Relaxed point defects in Bi3ScO6 (R-3)

Each is one defect in a periodic cell, named by the atoms that it adds and removes. Nearby atoms may have rearranged, and its site needn't be the most stable one. Unless it was free, the lattice is the bulk crystal's, which may come from another functional.

One interstitial Ga atom (Bi18GaO36Sc6, charge +3), loosely relaxed in r2SCAN:
61
Lattice="5.1101 -8.8509 0 -5.1101 -8.8509 0 0 0 -10.6445" pbc="T T T"
Sc -5.107 -8.853 -10.616
O -1.317 -13.059 -10.01
O 1.764 -12.294 -9.998
O -0.437 -10.031 -10.009
Bi 0.897 -8.153 -9.273
Bi -2.396 -5.566 -9.27
Bi 1.493 -3.993 -9.274
O -4.206 -7.594 -9.061
O 3.573 -8.707 -9.048
O 0.651 -1.401 -9.044
Sc -0.002 -11.798 -8.917
Bi -0.936 -15.12 -8.609
Bi 3.351 -10.944 -8.581
Bi -2.414 -9.334 -8.564
O -0.947 -7.271 -8.426
O 1.679 -6.03 -8.42
O -0.713 -4.392 -8.431
O 0.416 -13.53 -7.752
O 1.283 -10.541 -7.759
Ga -0.003 -17.69 -7.701
O -1.726 -11.327 -7.736
Sc 0.005 -5.897 -7.062
O -0.53 -16.114 -6.613
O 4.018 -10.077 -6.594
O -3.495 -9.158 -6.598
O 0.652 -7.46 -5.782
O -1.677 -5.693 -5.784
O 1.031 -4.546 -5.803
Bi 0.855 -14.062 -5.7
Bi -2.38 -11.438 -5.679
Bi 1.521 -9.924 -5.695
Sc 5.099 -8.85 -5.018
O -1.039 -13.109 -4.904
O 1.662 -12.045 -4.919
O -0.603 -10.254 -4.916
Bi -1.609 -7.754 -4.942
Bi 2.404 -6.367 -4.945
Bi -0.809 -3.591 -4.946
O 3.322 -8.403 -4.126
O -3.845 -7.512 -4.139
O 0.464 -1.746 -4.102
Sc 0.015 -11.801 -3.551
O -1.309 -7.2 -2.887
O 1.768 -6.389 -2.889
O -0.463 -4.138 -2.898
O 0.645 -13.354 -2.262
O -1.665 -11.585 -2.275
O 1.033 -10.459 -2.274
Bi 2.633 -8.39 -2.058
Bi -3.491 -6.939 -2.065
Bi 0.832 -2.36 -2.052
Sc -0.004 -5.903 -1.788
Bi -1.569 -13.667 -1.441
Bi 2.412 -12.22 -1.428
Bi -0.84 -9.511 -1.44
O -0.722 -16.139 -1.122
O 4.111 -10.282 -1.09
O -3.404 -9.017 -1.145
O 0.539 -7.648 -0.678
O -1.786 -5.513 -0.671
O 1.235 -4.573 -0.673

One interstitial Ga atom (Bi18GaO36Sc6, charge +1), loosely relaxed in r2SCAN:
61
Lattice="5.1101 -8.8509 0 -5.1101 -8.8509 0 0 0 -10.6445" pbc="T T T"
Sc -5.08 -8.813 -10.634
O -0.494 -10.146 -10.177
O -1.339 -13.12 -9.942
O 1.744 -12.346 -9.876
Bi 0.885 -8.381 -9.528
O -4.047 -7.449 -9.311
O 0.636 -1.567 -9.306
O 3.536 -8.664 -9.236
Bi 1.639 -4.082 -9.184
Bi -2.491 -5.51 -9.137
Sc -0.039 -11.81 -8.865
O 1.702 -6.256 -8.66
O -0.905 -7.485 -8.604
Bi -0.84 -15.413 -8.52
Bi -2.662 -9.313 -8.538
Bi 3.608 -10.661 -8.402
O -0.676 -4.439 -8.06
O 0.502 -13.551 -7.776
O -1.818 -11.375 -7.759
O 1.148 -10.373 -7.793
Sc 0.185 -6.378 -7.304
O -0.518 -15.929 -6.451
O 3.868 -10.04 -6.37
O -3.283 -9.275 -6.445
O -1.621 -5.937 -6.097
O 1.114 -4.83 -6.083
Ga -0.676 -4.267 -6.107
O 0.678 -7.655 -5.822
Bi 0.833 -14.104 -5.709
Bi -2.541 -11.383 -5.702
Bi 1.321 -9.847 -5.738
Sc 0.06 -17.574 -5.319
O 1.48 -12.08 -4.965
O -0.758 -10.354 -4.933
Bi -1.653 -7.789 -4.917
Bi 2.506 -6.292 -4.931
O -1.077 -13.3 -4.817
Bi -1.381 -2.583 -4.263
O -3.804 -7.423 -4.216
O 3.489 -8.342 -4.116
O 0.69 -1.605 -4.085
Sc -0.049 -11.882 -3.545
O -1.352 -6.962 -2.942
O 1.804 -6.2 -2.877
O -0.498 -3.949 -2.723
O 0.965 -10.462 -2.374
O -1.739 -11.654 -2.3
O 0.701 -13.34 -2.211
Bi 2.747 -8.444 -2.132
Bi -3.503 -6.88 -2.097
Bi 0.952 -2.283 -1.999
Sc -0.018 -5.803 -1.806
Bi -0.866 -9.496 -1.556
Bi -1.63 -13.736 -1.396
Bi 2.392 -12.236 -1.281
O 4.119 -10.101 -1.276
O -0.722 -16.106 -1.186
O -3.38 -8.965 -1.212
O 0.374 -7.665 -0.843
O -1.833 -5.426 -0.594
O 1.285 -4.564 -0.622

One interstitial Ga atom (Bi18GaO36Sc6, charge +2, atomic moments summing to 0.7 μB), loosely relaxed in r2SCAN:
61
Lattice="5.1101 -8.8509 0 -5.1101 -8.8509 0 0 0 -10.6445" pbc="T T T"
Sc -0.012 -17.654 -10.594
O -0.375 -10.08 -10.086
O -1.346 -13.035 -9.961
O 1.753 -12.351 -10.042
Bi 0.923 -8.201 -9.309
Bi -2.519 -5.521 -9.289
Bi 1.414 -3.932 -9.25
O -4.043 -7.72 -9.086
O 0.554 -1.493 -9.108
O 3.584 -8.678 -9.038
Sc 0.028 -11.772 -8.912
Bi 3.398 -10.898 -8.561
Bi -2.399 -9.289 -8.625
O 1.525 -6.093 -8.553
Bi -1.154 -14.877 -8.387
O -0.959 -7.438 -8.358
O -0.76 -4.428 -8.437
O 0.675 -13.5 -7.783
O 1.247 -10.452 -7.762
Ga 0.03 -17.589 -7.735
O -1.685 -11.392 -7.746
Sc -0.047 -5.959 -7.108
O -3.448 -9.168 -6.66
O 4.069 -10.055 -6.625
O -0.425 -16.146 -6.534
O 0.65 -7.469 -5.767
O -1.712 -5.726 -5.806
O 1.011 -4.608 -5.825
Bi 0.92 -14.072 -5.714
Bi -2.353 -11.461 -5.736
Bi 1.49 -9.916 -5.688
Sc 5.107 -8.851 -5.044
Bi -1.605 -7.786 -4.956
Bi 2.41 -6.332 -4.961
Bi -0.789 -3.583 -4.966
O -1.036 -13.114 -4.931
O 1.668 -12.051 -4.92
O -0.605 -10.271 -4.936
O 3.325 -8.439 -4.143
O -3.827 -7.558 -4.128
O 0.47 -1.774 -4.133
Sc 0 -11.837 -3.555
O -1.285 -7.192 -2.917
O 1.798 -6.33 -2.888
O -0.493 -4.134 -2.921
O 0.659 -13.378 -2.286
O -1.684 -11.638 -2.288
O 1.011 -10.444 -2.341
Bi 2.673 -8.417 -2.1
Bi -3.517 -6.965 -2.08
Bi 0.832 -2.305 -2.059
Sc -0.013 -5.892 -1.808
Bi 2.434 -12.25 -1.467
Bi -0.817 -9.501 -1.477
Bi -1.593 -13.681 -1.392
O -0.669 -16.175 -1.265
O -3.429 -9.047 -1.175
O 4.085 -10.229 -1.137
O 0.454 -7.645 -0.706
O -1.795 -5.449 -0.71
O 1.225 -4.527 -0.673
